Relaxed point defects in La2IrO6 (P21/c)

Each is one defect in a periodic cell, named by the atoms that it adds and removes. Nearby atoms may have rearranged, and its site needn't be the most stable one. Unless it was free, the lattice is the bulk crystal's, which may come from another functional.

One interstitial H atom (HIr4La8O24, net moment 1 μB), relaxed in r2SCAN with the lattice free:
37
Lattice="-5.4105 6.2768 -0.0379 -4.8164 -0.0592 7.6014 9.7389 12.7644 -15.2331" pbc="T T T"
Ir 7.277 9.625 -11.389
O 3.524 14.943 -11.05
O 2.694 17.585 -10.992
La 4.412 10.149 -9.55
O 1.34 15.646 -9.594
O 5.499 12.4 -9.488
La 2.22 13.32 -9.542
O 3.274 11.756 -8.035
H 1.178 16.903 -7.914
O 1.101 13.604 -7.283
O 0.461 17.135 -7.292
La 2.246 12.087 -5.767
O -1.09 12.952 -5.843
La -0.203 15.168 -5.728
O 3 9.806 -5.627
O 1.68 7.853 -4.258
O 0.826 10.481 -4.213
O -1.309 8.561 -3.565
O -2.214 11.218 -3.408
O -3.433 9.205 -2.073
La -2.605 6.939 -1.986
La -0.281 3.747 -1.885
O 0.568 6.043 -1.847
O -0.751 1.767 -0.48
O -0.726 8.03 -0.533
O -1.616 5.377 -0.392
Ir -5.347 6.327 -0.112
Ir 0.04 6.324 -0.029
O -3.671 7.314 0.286
O -4.564 10.914 0.422
O -5.761 6.459 1.741
La -4.988 8.873 1.768
O -1.852 3.485 1.916
La -2.738 5.801 1.953
O -3.152 1.442 3.259
O -4.055 4.058 3.391
Ir -2.376 3.159 3.718

One Ir vacancy (Ir7La16O48, net moment 1 μB), relaxed in r2SCAN:
71
Lattice="-10.9526 0 -0.0085 -4.8537 -6.2954 7.654 -4.8537 6.2954 7.654" pbc="T T T"
Ir -5.648 -0.021 0.112
La -2.073 -0.479 1.706
O -10.833 0.292 1.846
O -6.219 0.304 1.873
La -8.584 -0.613 1.964
O -4.047 -2.217 3.442
O -3.222 1.428 3.395
O -8.676 1.475 3.356
O -9.565 -2.272 3.523
Ir -13.352 -3.099 3.787
Ir -2.508 3.126 3.879
Ir -7.887 3.153 3.858
O -11.767 2.196 4.211
O -12.544 -1.426 4.296
O -6.233 2.253 4.275
O -7.119 -1.474 4.352
O -13.853 -3.481 5.596
O -8.385 -3.501 5.684
La -5.155 -2.492 5.658
La -13.062 0.56 5.717
La -7.529 0.583 5.706
O -13.915 2.882 5.699
O -8.441 2.865 5.673
La -10.625 -2.574 5.816
O -9.776 -0.3 5.839
O -4.356 -0.275 5.823
La -10.708 3.695 5.801
La -5.293 3.843 5.987
O -4.419 -5.445 6.919
O -5.508 -4.629 7.124
O -11.129 -4.535 7.241
O -11.133 1.676 7.175
O -5.649 1.655 7.231
O -6.638 5.293 7.152
O -6.517 -0.978 7.283
O -11.972 -0.945 7.288
O -12.271 5.551 7.362
Ir -15.816 -0.056 7.667
Ir -10.315 -0.006 7.654
O -14.147 0.864 8.027
O -8.664 0.933 8.008
O -8.761 -5.531 8.117
O -15.023 -1.767 8.085
O -14.988 4.361 8.13
O -9.862 4.506 8.065
O -9.542 -1.716 8.163
O -16.321 0.17 9.503
O -10.821 0.294 9.482
La -10.002 2.585 9.532
La -9.983 -3.798 9.602
La -13.043 -0.618 9.593
La -7.656 -0.628 9.565
La -15.409 2.425 9.603
O -6.66 3.473 9.646
La -15.535 -3.71 9.665
O -12.21 -2.88 9.683
O -6.842 -2.938 9.667
O -12.299 3.435 9.677
O -7.966 1.456 10.938
O -13.516 1.385 11.025
O -14.405 -2.202 11.147
O -8.971 -2.185 11.186
Ir -12.732 3.113 11.506
O -11.064 2.218 11.819
O -16.505 2.254 11.823
O -17.448 -1.462 11.931
O -11.972 -1.422 11.949
La -17.574 0.574 13.111
O -9.327 0.183 13.427
La -12.61 0.44 13.399
O -14.952 -0.267 13.505

One interstitial He atom (HeIr6La12O36), relaxed in r2SCAN with the lattice free:
55
Lattice="-5.4917 6.3031 -0.0093 -6.1308 -0.0068 -7.6995 -22.5957 0.0021 -7.7522" pbc="T T T"
O -23.74 0.323 -13.614
La -28.361 2.572 -13.539
La -31.468 5.735 -13.502
O -26.402 1.473 -12.121
O -20.917 1.453 -12.128
O -27.277 4.088 -11.968
Ir -25.622 3.159 -11.58
O -23.972 2.216 -11.204
O -18.495 2.221 -11.2
O -24.855 4.857 -11.041
O -26.176 2.832 -9.772
O -20.75 2.798 -9.814
La -19.795 0.57 -9.689
La -14.303 0.575 -9.667
O -15.177 2.847 -9.737
La -22.941 3.737 -9.632
La -17.412 3.739 -9.63
O -27.537 6.003 -9.575
O -22.03 5.986 -9.556
O -23.354 1.704 -8.232
O -17.84 1.702 -8.246
O -12.368 1.708 -8.21
O -24.23 5.386 -8.1
O -18.728 5.386 -8.093
O -13.253 5.367 -8.069
Ir -22.569 0.004 -7.743
Ir -17.074 0.007 -7.731
Ir -11.58 0.01 -7.717
He -19.82 3.159 -7.736
O -20.913 0.931 -7.377
O -15.41 0.93 -7.37
O -9.923 0.942 -7.347
O -21.8 4.614 -7.224
O -16.286 4.614 -7.237
O -10.808 4.6 -7.207
O -12.105 0.315 -5.895
O -6.629 0.299 -5.867
La -16.7 2.579 -5.838
La -11.237 2.583 -5.817
La -19.845 5.746 -5.781
La -14.371 5.738 -5.768
O -18.891 3.518 -5.656
O -13.466 3.485 -5.698
O -7.999 3.461 -5.68
O -9.305 1.46 -4.356
O -15.669 4.1 -4.265
O -10.182 4.089 -4.224
Ir -14.019 3.158 -3.889
Ir -8.523 3.157 -3.859
O -6.863 2.226 -3.494
O -7.74 4.856 -3.361
O -13.239 4.843 -3.348
La -2.674 0.576 -1.949
La -5.808 3.733 -1.9
O -10.416 6.016 -1.85
